Relaxed structures: Mo0.25W0.75Se2 on WTeSe

In the stack, the two sheets are strained by up to about 3% to share a cell.

The stack (Mo7Se83Te27W48), relaxed in r2SCAN+rVV10:
165
Lattice="17.6334 0 0 -8.8167 15.271 0 0 0 24.335" pbc="T T F"
Te 1.959 0 6.989
Te 7.837 0 6.99
Te 13.715 0 6.989
Te -0.98 1.697 6.989
Te 4.898 1.697 6.989
Te 10.776 1.697 6.99
Te 1.959 3.394 6.989
Te 7.837 3.394 6.99
Te 13.715 3.394 6.989
Te -0.98 5.09 6.989
Te 4.898 5.09 6.99
Te 10.776 5.09 6.99
Te -3.918 6.787 6.99
Te 1.959 6.787 6.989
Te 7.837 6.787 6.99
Te -0.98 8.484 6.99
Te 4.898 8.484 6.99
Te 10.776 8.484 6.99
Te -3.919 10.181 6.99
Te 1.959 10.181 6.99
Te 7.837 10.181 6.99
Te -6.857 11.877 6.989
Te -0.98 11.877 6.99
Te 4.898 11.877 6.99
Te -3.919 13.574 6.99
Te 1.959 13.574 6.99
Te 7.837 13.574 6.989
W -0.001 -0.001 8.856
W 5.878 -0.001 8.858
W 11.754 0.001 8.858
W 2.94 1.695 8.856
W 8.816 1.697 8.858
W 14.694 1.698 8.855
W 0.001 3.394 8.855
W 5.879 3.393 8.858
W 11.755 3.395 8.857
W -2.938 5.092 8.857
W 2.94 5.09 8.858
W 8.817 5.091 8.86
W 0.002 6.788 8.857
W 5.878 6.787 8.859
W 11.756 6.788 8.858
W -2.938 8.484 8.858
W 2.94 8.484 8.858
W 8.816 8.484 8.859
W -5.878 10.18 8.859
W 0.001 10.181 8.859
W 5.877 10.181 8.859
W -2.939 11.876 8.858
W 2.938 11.878 8.858
W 8.816 11.876 8.857
W -5.878 13.572 8.857
W 0 13.574 8.858
W 5.876 13.574 8.856
Se 7.837 -0.001 10.485
Se 13.712 0.003 10.478
Se -0.98 1.698 10.473
Se 4.899 1.692 10.481
Se 10.775 1.7 10.482
Se 1.962 3.391 10.476
Se 7.838 3.393 10.485
Se 13.716 3.398 10.478
Se -0.975 5.092 10.477
Se 4.901 5.088 10.483
Se 10.777 5.093 10.484
Se -3.916 6.79 10.482
Se 1.963 6.786 10.482
Se 7.837 6.787 10.486
Se -0.976 8.485 10.483
Se 4.898 8.483 10.485
Se 10.776 8.484 10.485
Se -3.918 10.18 10.485
Se 1.96 10.181 10.485
Se 7.834 10.18 10.484
Se -0.98 11.877 10.485
Se 4.894 11.879 10.482
Se 10.773 11.875 10.482
Se -3.919 13.571 10.483
Se 1.957 13.576 10.484
Se 7.833 13.573 10.477
Se -6.859 15.267 10.476
Se 2.202 0.538 14.019
Se 11.016 0.529 14.012
Se 7.868 1.626 14.014
Se 16.684 1.625 14.021
Se 4.718 2.718 14.014
Se 13.535 2.711 14.017
Se 1.567 3.809 14.023
Se 10.384 3.805 14.011
Se -1.584 4.894 14.018
Se 7.238 4.898 14.01
Se 4.086 5.992 14.012
Se 12.902 5.985 14.017
Se 0.937 7.08 14.014
Se 9.755 7.076 14.01
Se -2.214 8.17 14.012
Se 6.608 8.17 14.014
Se 3.459 9.259 14.01
Se 12.277 9.26 14.01
Se 0.309 10.35 14.013
Se 9.129 10.351 14.012
Se -2.839 11.441 14.01
Se 5.983 11.44 14.013
Se -5.985 12.534 14.017
Se 2.83 12.531 14.011
Se -0.318 13.624 14.01
Se 8.501 13.622 14.018
Se -3.468 14.718 14.012
Se 5.351 14.71 14.021
Mo 0.311 0.17 15.673
W 9.131 0.165 15.669
W 5.971 1.26 15.669
W 14.797 1.266 15.672
W 2.834 2.348 15.672
Mo 11.645 2.35 15.671
W -0.328 3.442 15.672
W 8.498 3.449 15.668
Mo 5.348 4.534 15.67
W 14.168 4.527 15.671
W 2.201 5.632 15.671
W 11.008 5.622 15.669
Mo -0.951 6.715 15.671
W 7.872 6.709 15.669
W -4.097 7.812 15.669
W 4.712 7.805 15.669
W 1.574 8.892 15.668
Mo 10.387 8.896 15.669
W -1.587 9.986 15.668
W 7.241 9.993 15.67
W -4.723 11.072 15.668
Mo 4.089 11.077 15.669
W 0.942 12.175 15.668
W 9.751 12.167 15.67
Mo -2.209 13.26 15.669
W 6.614 13.253 15.672
W 3.452 14.348 15.669
W -5.355 14.358 15.67
Se 2.201 0.534 17.327
Se 11.016 0.532 17.326
Se 7.867 1.624 17.322
Se 16.683 1.625 17.327
Se 4.718 2.714 17.326
Se 13.536 2.715 17.327
Se 1.569 3.806 17.323
Se 10.385 3.807 17.326
Se -1.58 4.895 17.327
Se 7.239 4.897 17.326
Se 4.088 5.989 17.326
Se 12.906 5.988 17.322
Se 0.941 7.079 17.326
Se 9.756 7.077 17.326
Se -2.21 8.17 17.326
Se 6.608 8.169 17.322
Se 3.458 9.259 17.326
Se 12.277 9.26 17.326
Se 0.31 10.351 17.322
Se 9.126 10.352 17.326
Se -2.84 11.44 17.325
Se 5.979 11.441 17.326
Se -5.987 12.532 17.322
Se 2.828 12.533 17.326
Se -0.318 13.623 17.325
Se 8.497 13.622 17.327
Se -3.47 14.715 17.326
Se 5.348 14.714 17.323
